Relaxed point defects in Ti3Si (P63/mmc)

Each is one defect in a periodic cell, named by the atoms that it adds and removes. Nearby atoms may have rearranged, and its site needn't be the most stable one. Unless it was free, the lattice is the bulk crystal's, which may come from another functional.

In in place of one Ti atom (InSi12Ti35), relaxed in r2SCAN:
48
Lattice="8.4436 4.8749 0 -8.4436 4.8749 0 28.1454 0 9.0051" pbc="T T T"
Ti 4.198 0.939 1.127
Si -0.087 3.224 1.13
Si 5.726 3.224 1.125
Ti 8.474 3.25 1.126
In 2.82 3.384 1.127
Ti -1.321 5.705 1.125
Ti 6.961 5.704 1.13
Ti 1.382 5.789 1.127
Ti 4.258 5.789 1.128
Ti 9.886 5.814 1.129
Ti 5.609 8.126 1.129
Si 2.82 8.183 1.128
Si 8.464 1.618 3.369
Ti 11.254 1.682 3.38
Ti 4.324 3.999 3.404
Ti 7.006 4.004 3.389
Ti 9.899 4.037 3.381
Ti 12.618 4.036 3.388
Ti 15.523 4.001 3.397
Si 5.616 6.5 3.37
Ti 8.424 6.496 3.406
Si 11.267 6.481 3.434
Ti 14.111 6.5 3.413
Ti 9.766 8.875 3.408
Ti 18.363 0.838 5.644
Si 16.893 3.231 5.63
Ti 19.717 3.221 5.609
Si 22.532 3.247 5.638
Ti 12.641 5.727 5.64
Ti 15.547 5.71 5.624
Ti 18.237 5.71 5.637
Ti 21.143 5.726 5.62
Ti 23.865 5.714 5.616
Ti 16.892 8.083 5.63
Si 19.696 8.121 5.623
Ti 14.068 3.221 5.651
Ti 19.674 6.5 7.847
Si 22.518 6.481 7.826
Si 25.32 1.618 7.891
Ti 22.53 1.682 7.881
Ti 18.262 4.001 7.864
Ti 21.167 4.036 7.872
Ti 23.886 4.036 7.878
Ti 26.779 4.004 7.871
Ti 29.46 4.001 7.856
Ti 25.361 6.495 7.854
Si 28.169 6.501 7.89
Ti 24.019 8.874 7.852

In in place of one Si atom (InSi11Ti36), relaxed in r2SCAN:
48
Lattice="8.4436 4.8749 0 -8.4436 4.8749 0 28.1454 0 9.0051" pbc="T T T"
Ti 4.204 0.823 1.126
In 0 3.25 1.126
Ti 2.896 3.184 1.125
Si 5.629 3.25 1.125
Ti 8.444 3.229 1.126
Ti 6.938 5.649 1.125
Ti 9.949 5.649 1.126
Ti 4.24 5.698 1.126
Ti -1.391 5.791 1.125
Ti 1.391 5.791 1.126
Si 2.815 8.125 1.126
Ti 5.547 8.059 1.126
Si 8.441 1.615 3.372
Ti 11.291 1.684 3.382
Ti 6.999 4.008 3.385
Ti 9.886 4.005 3.382
Ti 4.288 4.058 3.385
Ti 12.598 4.061 3.382
Ti 15.49 4.062 3.445
Si 5.638 6.503 3.372
Ti 8.439 6.509 3.445
Si 11.251 6.507 3.372
Ti 14.044 6.559 3.385
Ti 9.846 8.929 3.445
Ti 18.357 0.849 5.628
Ti 14.073 3.177 5.628
Si 16.887 3.25 5.639
Ti 19.715 3.203 5.627
Si 22.516 3.25 5.628
Ti 12.632 5.723 5.629
Ti 15.514 5.723 5.627
Ti 18.232 5.724 5.628
Ti 21.157 5.699 5.629
Ti 23.876 5.699 5.627
Ti 16.873 8.078 5.629
Si 19.702 8.125 5.617
Ti 26.743 4.054 7.811
Ti 29.543 4.062 7.811
Ti 19.707 6.509 7.811
Si 25.338 1.632 7.885
Ti 22.545 1.685 7.871
Ti 18.259 4.005 7.875
Ti 21.146 4.008 7.871
Ti 23.858 4.058 7.871
Si 22.507 6.503 7.885
Si 28.148 6.49 7.885
Ti 25.298 6.559 7.875
Ti 23.991 8.936 7.875
